Relaxed structures from a DFT study of a regular O atom near the interface of amorphous HfO2 on amorphous InGa3Zn2O8

They can include metastable forms and reference structures, such as a clean host or a free molecule. Learned potentials proposed many of the starting structures, and made any amorphous part.

A reaction's end (Ga30HHf40In10O160Zn20, charge +1), relaxed in r2SCAN:
261
Lattice="11 0 0 0 11 0 0 0 25.96" pbc="T T T"
Ga 0.873 4.843 0.164
O 0.662 1.359 0.431
Ga 1.801 9.402 0.534
O 4.273 0.008 0.664
O 4.508 5.732 0.713
O 10.282 5.845 0.947
O 0.471 8.137 0.879
O 3.425 8.471 0.882
Zn 4.772 1.9 0.971
In 9.777 2.435 1.105
O 7.74 9.952 1.287
Zn 7.306 0.836 1.689
O 1.817 5.517 1.661
O 7.189 5.859 1.657
Zn 7.128 7.968 1.671
In 9.827 9.8 1.809
Zn 5.699 4.587 2.004
O 1.109 10.386 1.974
O 6.196 2.639 2.135
Ga 4.521 9.772 2.062
Ga 1.442 1.317 2.169
O 3.195 2.058 2.223
Ga 0.502 6.784 2.271
O 9.029 7.772 2.33
O 0.633 3.064 2.437
In 3.453 6.78 2.356
O 9.366 0.848 2.472
O 8.907 3.724 2.541
Ga 8.893 5.607 2.483
Zn 2.658 3.875 2.732
O 5.279 8.022 2.728
O 5.814 0.032 2.959
O 1.743 7.808 3.2
O 4.278 5.012 3.393
O 3.408 10.129 3.504
Zn 7.531 2.877 3.568
O 10.562 5.828 3.578
Zn 4.093 0.994 3.713
Ga 1.56 9.642 3.741
Ga 0.196 4.114 3.921
O 10.339 9.614 3.981
O 1.199 0.755 4.091
O 8.092 6.054 4.232
Ga 6.755 10.566 4.448
In 10.098 0.783 4.497
Ga 5.621 7.596 4.479
In 9.108 7.903 4.47
O 1.94 4.413 4.576
O 7.069 8.791 4.705
O 8.03 0.879 4.937
O 10.276 2.972 5.037
O 3.663 7.077 4.96
O 6.663 3.487 5.122
Ga 3.528 5.165 5.175
O 3.714 1.944 5.289
Ga 7.293 5.114 5.554
O 1.642 9.328 5.622
O 5.921 6.338 5.728
O 5.868 0.152 5.949
In 1.897 1.286 6.024
Zn 5.061 2.933 6.177
Ga 2.724 8.021 6.204
O 9.743 7.878 6.443
O 10.813 0.332 6.562
Ga 7.455 1.088 6.743
Zn 10.988 9.328 6.663
Ga 10.43 3.385 6.817
O 4.085 4.556 6.844
O 4.379 8.689 7.062
Ga 4.73 10.576 7.192
O 1.058 2.682 7.329
O 10.502 5.135 7.298
O 7.929 5.186 7.293
O 2.997 0.104 7.446
Zn 5.727 7.081 7.435
O 6.294 2.278 7.563
O 9.07 2.294 7.555
Ga 9.117 6.623 7.643
O 1.986 7.354 7.741
O 8.303 10.725 7.762
H 4.109 8.707 8.04
Ga 9.906 0.606 8.21
O 7.418 7.643 8.224
Zn 0.899 5.807 8.312
In 7.688 3.578 8.677
O 0.369 9.795 8.655
O 5.785 10.484 8.682
Ga 4.193 4.64 8.802
O 4.524 6.606 8.916
Ga 7.432 9.416 8.862
Ga 2.158 10.322 8.91
Zn 1.76 2.626 9.042
Zn 5.448 1.576 9.238
O 3.76 2.847 9.152
O 10.197 6.894 9.232
Ga 2.799 7.313 9.502
O 3.479 9.129 9.483
O 6.011 4.598 9.578
O 2.333 5.417 9.634
O 1.934 0.736 10.005
O 9.89 0.988 10.035
Ga 10.697 8.682 10.03
O 7.171 2.041 10.091
O 8.921 9.325 10.133
In 6.301 6.608 10.234
O 8.857 4.148 10.44
O 6.398 8.805 10.47
O 1.345 7.86 10.621
Ga 9.543 5.857 10.695
Ga 4.865 9.897 10.676
O 4.816 0.714 10.834
O 1.129 3.101 10.782
Ga 8.291 0.911 11.02
Zn 0.459 0.433 11.16
O 8.134 6.848 11.192
In 3.271 1.978 11.253
Ga 1.827 4.76 11.468
Zn 7.21 3.464 11.551
O 3.542 4.005 11.698
O 10.962 5.304 11.698
Ga 7.931 8.793 11.695
O 5.034 6.672 11.88
O 0.049 9.585 11.865
In 10.243 3.136 12.037
O 7.65 10.664 12.204
O 4.448 9.333 12.356
O 8.322 2.088 12.502
Ga 1.116 8.031 12.518
Ga 4.714 5.05 12.556
O 10.929 1.275 12.82
O 2.094 6.311 12.836
O 2.754 0.902 12.946
O 6.248 4.147 12.974
Zn 5.657 8.06 13.189
O 1.267 3.705 13.327
O 10.559 7.389 13.405
O 7.562 8.227 13.384
Zn 10.346 10.395 13.48
Zn 3.439 10.199 13.641
O 9.688 4.19 13.824
Hf 0.232 5.51 13.89
Hf 7.379 0.802 14.088
Hf 1.504 1.909 14.119
O 2.076 8.61 14.075
O 4.301 5.231 14.4
Zn 8.888 7.416 14.539
O 5.687 2.026 14.696
Hf 3.165 6.914 14.723
O 8.899 10.672 14.731
Hf 5.774 4.019 15.046
O 4.897 7.947 14.967
O 0.536 10.843 15.051
O 8.411 2.13 15.342
O 6.098 10.612 15.252
O 1.654 5.65 15.379
O 2.965 2.396 15.505
O 3.294 10.55 15.536
O 7.36 5.06 15.601
O 10.073 5.938 15.631
O 0.298 2.261 15.734
Hf 9.161 4.054 15.838
Hf 9.905 0.855 16.103
Hf 4.576 0.982 16.111
O 7.938 7.865 16.165
Hf 1.544 9.471 16.159
Hf 6.158 8.864 16.417
O 2.679 7.672 16.605
O 10.981 8.113 16.696
O 5.407 3.961 17.02
O 10.966 4.136 17.097
Hf 0.69 6.22 17.093
Hf 1.807 3.001 17.152
O 5.472 7.195 17.545
O 10.135 10.388 17.486
O 5.941 1.22 17.591
O 8.443 4.28 17.74
Hf 9.131 8.5 17.736
Hf 6.861 5.644 17.791
O 9.504 1.846 17.876
O 3.49 1.889 17.891
O 4.938 9.727 17.909
O 7.496 9.719 17.87
O 2.142 10.092 17.9
O 2.197 4.827 18.021
Hf 3.683 8.09 18.426
O 1.032 1.77 18.545
O 8.243 6.859 18.689
Hf 5.277 2.857 18.783
Hf 10.053 3.658 18.922
O 10.758 5.776 18.924
O 1.655 7.516 18.984
Hf 10.082 0.428 19.237
Hf 6.412 10.953 19.192
Hf 2.682 0.503 19.311
O 6.086 4.782 19.413
O 10.138 8.451 19.537
O 3.843 6.473 19.671
O 6.919 2.11 19.78
Hf 1.789 5.623 19.922
O 4.636 0.943 19.981
O 3.262 9.433 20.084
O 8.365 10.817 20.097
O 0.777 10.803 20.19
O 0.742 3.898 20.328
O 8.873 4.545 20.303
O 4.191 3.455 20.418
O 9.867 2.086 20.451
Hf 9.469 6.521 20.452
Hf 0.97 8.782 20.503
O 6.138 9.751 20.894
O 2.377 1.601 21.125
Hf 4.756 5.338 21.161
Hf 7.603 3.265 21.271
O 0.411 6.799 21.276
O 8.053 7.699 21.316
Hf 0.572 2.275 21.519
O 2.671 5.601 21.743
Hf 4.378 9.058 21.845
Hf 8.094 9.647 21.782
O 10.264 9.459 21.926
Hf 4.225 2.019 21.974
O 6.65 4.922 21.977
O 5.291 7.193 22.013
O 2.285 8.449 22.136
O 6.237 2.151 22.503
O 9.143 5.757 22.531
O 4.257 10.975 22.514
O 8.724 2.79 22.902
O 4.254 3.976 22.882
Hf 7.235 6.704 22.947
O 0.523 3.459 23.122
Hf 1.636 6.776 23.061
O 0.428 0.937 23.231
O 7.131 8.757 23.442
O 8.665 10.773 23.47
Hf 10.662 10.153 23.721
Hf 9.71 4.333 23.812
O 3.193 1.728 24.014
O 0.367 8.221 23.99
O 4.237 8.933 24
Hf 7.122 2.225 24.395
O 3.093 6.349 24.405
O 0.304 5.794 24.506
O 5.788 5.976 24.453
Hf 3.951 10.878 24.543
O 6.087 0.334 24.705
Hf 1.295 2.146 24.675
Hf 4.138 4.475 24.76
O 8.414 6.775 24.779
O 8.051 3.986 24.979
O 1.921 10.361 24.952
Hf 7.507 9.953 25.109
Hf 4.622 7.464 25.312
O 5.445 3.026 25.401
Hf 10.197 7.369 25.389
O 10.682 3.486 25.515
O 2.336 3.812 25.471
O 9.621 9.448 25.482
Zn 7.23 5.512 25.756
O 8.222 1.342 25.901
O 6.239 8.447 25.936

A reaction's end (Ga30HHf40In10O160Zn20, charge +1), relaxed in r2SCAN:
261
Lattice="11 0 0 0 11 0 0 0 25.96" pbc="T T T"
O 6.296 8.367 0.012
Ga 0.878 4.843 0.185
O 0.617 1.309 0.351
Ga 1.827 9.337 0.557
O 4.295 10.97 0.66
O 4.523 5.731 0.751
O 0.555 8.027 0.802
O 10.274 5.823 0.946
O 3.468 8.443 0.935
Zn 4.765 1.875 0.96
In 9.731 2.426 1.061
O 7.682 9.955 1.32
Zn 7.262 0.838 1.686
O 1.843 5.498 1.68
O 7.181 5.844 1.698
Zn 7.069 7.951 1.793
In 9.777 9.821 1.804
O 1.023 10.355 1.926
Ga 1.401 1.276 2.095
O 3.151 2.013 2.147
O 6.22 2.604 2.126
Zn 5.696 4.557 2.057
Ga 4.501 9.754 2.104
O 0.581 3.012 2.348
Ga 0.534 6.772 2.263
O 9.04 7.789 2.306
O 9.325 0.865 2.46
O 8.93 3.723 2.55
Ga 8.92 5.613 2.467
In 3.492 6.753 2.506
Zn 2.606 3.822 2.662
O 5.237 8.07 2.927
O 5.768 0.043 2.981
O 1.723 7.865 3.149
O 4.221 4.842 3.379
O 3.321 10.192 3.453
Zn 7.585 2.806 3.573
O 10.608 5.8 3.551
Zn 4.056 1.019 3.671
Ga 1.499 9.666 3.722
Ga 0.118 4.043 3.838
O 10.308 9.646 3.97
O 1.165 0.766 4.054
O 8.199 6.067 4.221
In 10.085 0.79 4.481
In 9.094 7.951 4.463
Ga 6.76 10.642 4.451
O 1.848 4.152 4.565
O 7.147 8.892 4.734
Ga 5.498 7.912 4.797
O 8.031 0.965 4.915
O 3.375 6.798 4.897
O 10.191 2.967 5.017
O 6.654 3.485 5.083
Ga 3.39 4.976 5.137
O 3.691 1.985 5.242
Ga 7.244 5.146 5.397
O 1.59 9.318 5.583
O 5.887 6.361 5.658
O 5.868 0.29 5.936
In 1.897 1.289 5.978
Zn 5.088 2.881 6.12
Ga 2.744 8.017 6.077
O 4.488 8.765 6.17
O 9.743 7.886 6.444
O 10.787 0.342 6.558
Ga 7.454 1.137 6.726
Zn 10.998 9.33 6.664
Ga 10.411 3.392 6.78
O 4.063 4.524 6.832
Ga 4.704 10.389 6.996
O 7.873 5.206 7.193
O 1.048 2.693 7.285
O 10.486 5.125 7.342
O 3.009 0.049 7.376
Zn 5.944 6.36 7.529
O 6.276 2.308 7.582
O 9.039 2.322 7.553
Ga 9.112 6.617 7.617
O 2.023 7.479 7.711
O 8.251 10.767 7.787
Ga 9.882 0.612 8.194
Zn 0.929 5.934 8.2
O 7.451 7.559 8.293
O 5.692 10.277 8.54
In 7.623 3.628 8.636
H 4.813 8.233 8.61
Ga 3.998 4.457 8.726
O 0.359 9.837 8.66
O 4.672 7.295 8.82
Ga 7.408 9.381 8.813
Ga 2.158 10.39 8.868
Zn 1.64 2.567 9.024
Zn 5.466 1.43 9.143
O 3.7 2.706 9.124
O 5.806 4.95 9.121
O 10.215 6.912 9.197
O 2.539 5.513 9.507
Ga 2.784 7.463 9.459
O 3.329 9.26 9.716
O 1.877 0.788 9.99
O 9.864 1.048 10.016
Ga 10.687 8.688 9.998
O 7.087 2.169 10.123
O 8.927 9.358 10.102
In 6.372 6.73 10.251
O 8.723 4.287 10.357
O 6.429 8.896 10.507
O 1.279 7.771 10.604
O 1.142 3.195 10.739
Ga 9.561 5.911 10.672
Ga 4.826 9.882 10.742
O 4.846 0.69 10.774
Ga 8.257 1.012 10.985
Zn 0.407 0.403 11.125
In 3.302 1.969 11.201
O 8.185 6.92 11.242
Ga 1.868 4.804 11.472
Zn 7.349 3.557 11.649
O 3.59 4.03 11.598
O 10.954 5.296 11.681
Ga 7.972 8.895 11.698
O 0.052 9.581 11.85
O 5.09 6.682 11.86
In 10.347 3.133 12.065
O 7.662 10.762 12.198
O 4.522 9.342 12.441
O 8.44 2.149 12.473
Ga 4.723 5.064 12.535
Ga 1.129 8.036 12.493
O 0.04 1.27 12.819
O 2.112 6.308 12.793
O 2.87 0.946 12.947
O 6.238 4.149 12.982
Zn 5.73 8.055 13.227
O 1.317 3.718 13.309
O 10.592 7.402 13.407
O 7.619 8.325 13.391
Zn 10.407 10.406 13.489
Zn 3.467 10.212 13.676
O 9.726 4.192 13.823
Hf 0.243 5.528 13.889
O 2.107 8.61 14.046
Hf 7.415 0.794 14.112
Hf 1.604 1.93 14.121
O 4.278 5.242 14.36
Zn 8.931 7.487 14.544
O 5.744 2.033 14.714
Hf 3.184 6.943 14.724
O 8.945 10.68 14.732
O 4.934 7.933 14.983
Hf 5.718 4.02 15.069
O 0.566 10.809 15.05
O 8.48 2.136 15.331
O 6.141 10.617 15.271
O 1.661 5.682 15.363
O 3.061 2.464 15.5
O 7.317 5.061 15.59
O 10.066 5.958 15.616
O 3.306 10.58 15.554
O 0.425 2.203 15.757
Hf 9.124 4.095 15.821
Hf 9.961 0.862 16.111
Hf 4.611 0.994 16.13
O 7.957 7.891 16.161
Hf 1.557 9.465 16.188
Hf 6.173 8.865 16.453
O 2.711 7.689 16.603
O 10.996 8.108 16.703
O 5.391 3.947 17.038
O 10.957 4.124 17.055
Hf 0.685 6.205 17.093
Hf 1.838 3.001 17.163
O 10.148 10.387 17.492
O 5.957 1.208 17.616
O 5.481 7.189 17.56
O 8.433 4.271 17.722
Hf 6.851 5.633 17.819
Hf 9.143 8.499 17.751
O 9.523 1.835 17.88
O 3.501 1.871 17.892
O 4.947 9.717 17.934
O 7.504 9.708 17.904
O 2.147 10.1 17.913
O 2.187 4.838 18.012
Hf 3.686 8.083 18.452
O 1.048 1.792 18.562
O 8.241 6.852 18.683
Hf 5.281 2.841 18.815
Hf 10.059 3.649 18.906
O 10.75 5.769 18.907
O 1.657 7.517 18.985
Hf 6.414 10.943 19.233
Hf 10.074 0.418 19.257
Hf 2.678 0.508 19.333
O 6.075 4.771 19.425
O 10.141 8.447 19.546
O 3.838 6.458 19.683
O 6.924 2.094 19.797
Hf 1.784 5.628 19.933
O 4.634 0.934 19.995
O 3.258 9.421 20.1
O 8.367 10.807 20.125
O 0.777 10.796 20.184
O 0.731 3.905 20.318
O 8.853 4.528 20.261
O 4.185 3.441 20.435
O 9.857 2.085 20.459
Hf 9.467 6.502 20.452
Hf 0.972 8.778 20.524
O 6.144 9.747 20.939
O 2.365 1.612 21.134
Hf 4.745 5.319 21.188
Hf 7.622 3.251 21.288
O 0.416 6.793 21.269
O 8.057 7.686 21.316
Hf 0.557 2.294 21.532
O 2.661 5.587 21.755
Hf 8.109 9.627 21.814
Hf 4.374 9.04 21.874
O 10.274 9.476 21.931
Hf 4.212 2.005 22.008
O 6.644 4.894 21.985
O 5.301 7.175 22.017
O 2.287 8.438 22.159
O 6.231 2.132 22.498
O 9.146 5.715 22.464
O 4.225 10.957 22.522
O 8.706 2.811 22.941
O 4.245 3.966 22.902
Hf 7.242 6.671 22.944
O 0.476 3.479 23.123
Hf 1.634 6.76 23.085
O 0.439 0.928 23.223
O 7.206 8.698 23.494
O 8.674 10.756 23.496
Hf 10.666 10.151 23.745
Hf 9.655 4.384 23.877
O 3.173 1.709 24.022
O 0.311 8.196 23.956
O 4.29 8.911 24.022
Hf 7.109 2.189 24.397
O 3.103 6.353 24.417
O 0.317 5.786 24.517
O 5.791 5.951 24.466
Hf 3.923 10.85 24.559
O 6.073 0.303 24.684
Hf 1.271 2.179 24.655
O 8.481 6.551 24.728
Hf 4.146 4.474 24.785
O 1.932 10.268 24.955
O 8.038 3.911 25.072
Hf 7.492 9.946 25.149
O 5.429 2.996 25.396
Hf 4.636 7.445 25.37
Hf 10.188 7.354 25.395
O 10.683 3.494 25.518
O 2.337 3.813 25.478
O 9.604 9.409 25.516
Zn 7.196 5.47 25.8
O 8.212 1.263 25.877

A reaction's end (Ga30HHf40In10O160Zn20, charge +1), relaxed in r2SCAN:
261
Lattice="11 0 0 0 11 0 0 0 25.96" pbc="T T T"
Ga 0.907 4.843 0.176
O 0.651 1.339 0.39
Ga 1.863 9.375 0.561
O 4.318 10.985 0.668
O 4.515 5.732 0.77
O 0.55 8.089 0.805
O 10.305 5.827 0.948
Zn 4.797 1.885 0.969
O 3.478 8.447 0.985
In 9.773 2.456 1.09
O 7.778 9.957 1.261
Zn 7.21 7.997 1.564
Zn 7.314 0.842 1.67
O 1.838 5.514 1.705
O 7.191 5.872 1.658
In 9.865 9.85 1.769
O 1.109 10.391 1.942
Zn 5.668 4.566 2.017
Ga 1.439 1.311 2.127
O 6.238 2.63 2.138
Ga 4.566 9.748 2.089
O 3.192 2.038 2.188
Ga 0.525 6.789 2.234
O 9.114 7.766 2.274
O 0.59 3.052 2.372
Ga 8.911 5.639 2.401
O 9.36 0.873 2.475
O 8.945 3.77 2.581
In 3.491 6.795 2.605
Zn 2.64 3.854 2.692
O 5.39 8.006 2.797
O 5.841 0.018 2.95
O 1.689 7.866 3.171
O 4.239 4.904 3.422
O 3.402 10.133 3.48
Zn 7.578 2.854 3.596
O 10.523 5.863 3.606
Zn 4.094 0.98 3.679
Ga 1.548 9.682 3.751
Ga 0.124 4.071 3.873
O 10.439 9.655 3.925
O 1.208 0.791 4.072
O 7.93 6.225 4.214
Ga 6.399 7.467 4.234
In 9.431 7.859 4.421
Ga 6.841 10.585 4.405
In 10.108 0.799 4.504
O 1.867 4.131 4.582
O 7.486 8.907 4.583
O 8.03 0.974 4.919
O 10.201 2.98 5.034
O 3.242 6.788 4.975
O 6.631 3.554 5.075
Ga 3.395 4.993 5.206
O 3.782 1.873 5.296
Ga 7.162 5.172 5.588
O 5.816 6.47 5.636
O 1.639 9.331 5.628
O 5.939 0.04 5.936
In 1.915 1.346 5.998
Zn 5.099 2.909 6.159
Ga 2.621 7.923 6.183
O 9.826 7.851 6.444
O 10.814 0.351 6.558
Ga 7.462 1.048 6.744
Zn 0.02 9.351 6.713
Ga 10.422 3.388 6.811
O 4.109 4.492 6.85
O 4.276 8.675 7.01
Ga 4.698 10.547 7.121
O 1.063 2.708 7.321
O 10.467 5.132 7.319
O 7.894 5.207 7.269
O 2.991 0.137 7.436
Zn 5.647 7.174 7.363
O 6.312 2.254 7.539
O 9.08 2.298 7.575
Ga 9.095 6.638 7.636
O 1.904 7.391 7.792
O 8.324 10.718 7.765
H 4.004 8.703 7.981
Ga 9.917 0.613 8.224
O 7.383 7.663 8.167
Zn 0.852 5.822 8.348
O 5.758 10.472 8.622
In 7.684 3.572 8.666
O 0.349 9.838 8.678
Ga 4.191 4.626 8.792
Ga 7.407 9.424 8.842
O 4.5 6.604 8.876
Ga 2.157 10.345 8.896
Zn 1.751 2.632 9.044
Zn 5.442 1.539 9.207
O 3.757 2.835 9.163
O 10.162 6.905 9.236
Ga 2.776 7.312 9.503
O 3.452 9.13 9.48
O 6.005 4.593 9.558
O 2.32 5.414 9.64
O 1.93 0.746 10.007
Ga 10.681 8.695 10.04
O 9.883 0.997 10.051
O 7.155 2.034 10.08
O 8.898 9.328 10.126
In 6.277 6.614 10.183
O 8.837 4.149 10.434
O 6.376 8.811 10.446
O 1.318 7.856 10.628
Ga 9.518 5.86 10.7
Ga 4.832 9.879 10.671
O 4.817 0.692 10.818
O 1.108 3.106 10.779
Ga 8.275 0.908 11.017
Zn 0.459 0.443 11.168
In 3.287 1.975 11.243
O 8.098 6.85 11.168
Zn 7.196 3.461 11.541
Ga 1.817 4.757 11.469
O 3.534 4 11.702
O 10.941 5.305 11.699
Ga 7.904 8.793 11.681
O 5.029 6.664 11.851
O 0.038 9.593 11.866
In 10.23 3.134 12.031
O 7.633 10.663 12.204
O 4.423 9.314 12.352
O 8.313 2.087 12.497
Ga 4.715 5.048 12.546
Ga 1.104 8.032 12.52
O 10.931 1.283 12.832
O 2.082 6.312 12.834
O 2.76 0.908 12.942
O 6.242 4.14 12.974
Zn 5.643 8.042 13.176
O 1.268 3.714 13.325
O 10.547 7.39 13.407
O 7.546 8.223 13.372
Zn 10.344 10.399 13.481
Zn 3.431 10.198 13.64
O 9.688 4.183 13.828
Hf 0.225 5.51 13.891
Hf 7.38 0.802 14.087
Hf 1.514 1.921 14.113
O 2.067 8.607 14.078
O 4.301 5.234 14.392
Zn 8.884 7.432 14.528
O 5.692 2.027 14.703
Hf 3.16 6.912 14.719
O 8.895 10.668 14.73
Hf 5.765 4.019 15.049
O 4.897 7.943 14.962
O 0.533 10.83 15.053
O 8.42 2.127 15.341
O 6.098 10.609 15.251
O 1.653 5.648 15.376
O 2.977 2.401 15.507
O 3.291 10.551 15.534
O 7.357 5.053 15.607
O 10.075 5.931 15.635
O 0.317 2.248 15.739
Hf 9.158 4.053 15.84
Hf 9.912 0.85 16.099
Hf 4.581 0.975 16.113
O 7.945 7.865 16.158
Hf 1.546 9.465 16.162
Hf 6.161 8.858 16.41
O 2.685 7.667 16.605
O 10.986 8.104 16.7
O 5.41 3.963 17.029
O 10.97 4.127 17.098
Hf 0.693 6.21 17.092
Hf 1.814 2.992 17.155
O 5.481 7.192 17.547
O 10.139 10.382 17.484
O 5.95 1.217 17.592
O 8.448 4.275 17.749
Hf 9.135 8.493 17.735
Hf 6.864 5.636 17.798
O 9.517 1.843 17.874
O 3.498 1.88 17.893
O 4.939 9.726 17.898
O 7.497 9.708 17.867
O 2.151 10.079 17.905
O 2.203 4.821 18.02
Hf 3.692 8.085 18.427
O 1.042 1.76 18.551
O 8.252 6.852 18.69
Hf 5.285 2.848 18.788
Hf 10.061 3.654 18.924
O 10.767 5.769 18.927
O 1.667 7.51 18.988
Hf 10.1 0.426 19.232
Hf 6.422 10.947 19.189
Hf 2.698 0.49 19.313
O 6.104 4.77 19.428
O 10.15 8.442 19.536
O 3.855 6.462 19.672
O 6.93 2.105 19.78
Hf 1.802 5.618 19.922
O 4.65 0.934 19.983
O 3.28 9.423 20.089
O 8.378 10.813 20.083
O 0.794 10.798 20.19
O 0.759 3.89 20.325
O 8.892 4.543 20.32
O 4.208 3.446 20.431
O 9.88 2.079 20.451
Hf 9.482 6.52 20.457
Hf 0.983 8.777 20.504
O 6.152 9.744 20.89
O 2.397 1.591 21.125
Hf 4.766 5.331 21.169
Hf 7.604 3.27 21.269
O 0.426 6.793 21.278
O 8.061 7.691 21.317
Hf 0.59 2.265 21.508
O 2.683 5.593 21.748
Hf 8.112 9.642 21.765
Hf 4.395 9.047 21.86
O 10.279 9.467 21.908
Hf 4.236 2.007 21.988
O 6.659 4.922 21.996
O 5.307 7.185 22.015
O 2.304 8.444 22.14
O 6.248 2.15 22.504
O 4.278 10.962 22.526
O 9.153 5.772 22.556
O 8.726 2.798 22.903
O 4.261 3.968 22.899
Hf 7.239 6.712 22.961
O 0.534 3.454 23.112
Hf 1.657 6.771 23.064
O 0.464 0.929 23.224
O 7.147 8.768 23.427
O 8.691 10.772 23.456
Hf 10.684 10.152 23.708
Hf 9.73 4.329 23.809
O 0.35 8.208 23.942
O 3.209 1.713 24.025
O 4.258 8.907 24.026
Hf 7.134 2.233 24.393
O 3.103 6.349 24.429
O 0.328 5.791 24.513
O 5.784 5.977 24.475
Hf 3.967 10.855 24.556
O 6.115 0.344 24.699
Hf 1.31 2.155 24.664
Hf 4.157 4.479 24.773
O 8.406 6.795 24.812
O 8.081 3.984 25
O 1.965 10.313 24.965
Hf 7.529 9.965 25.081
O 5.466 3.03 25.411
Hf 4.609 7.446 25.39
Hf 10.217 7.374 25.369
O 10.705 3.496 25.51
O 2.358 3.807 25.488
O 9.657 9.458 25.476
Zn 7.222 5.497 25.753
O 8.245 1.347 25.892
O 6.246 8.466 25.907
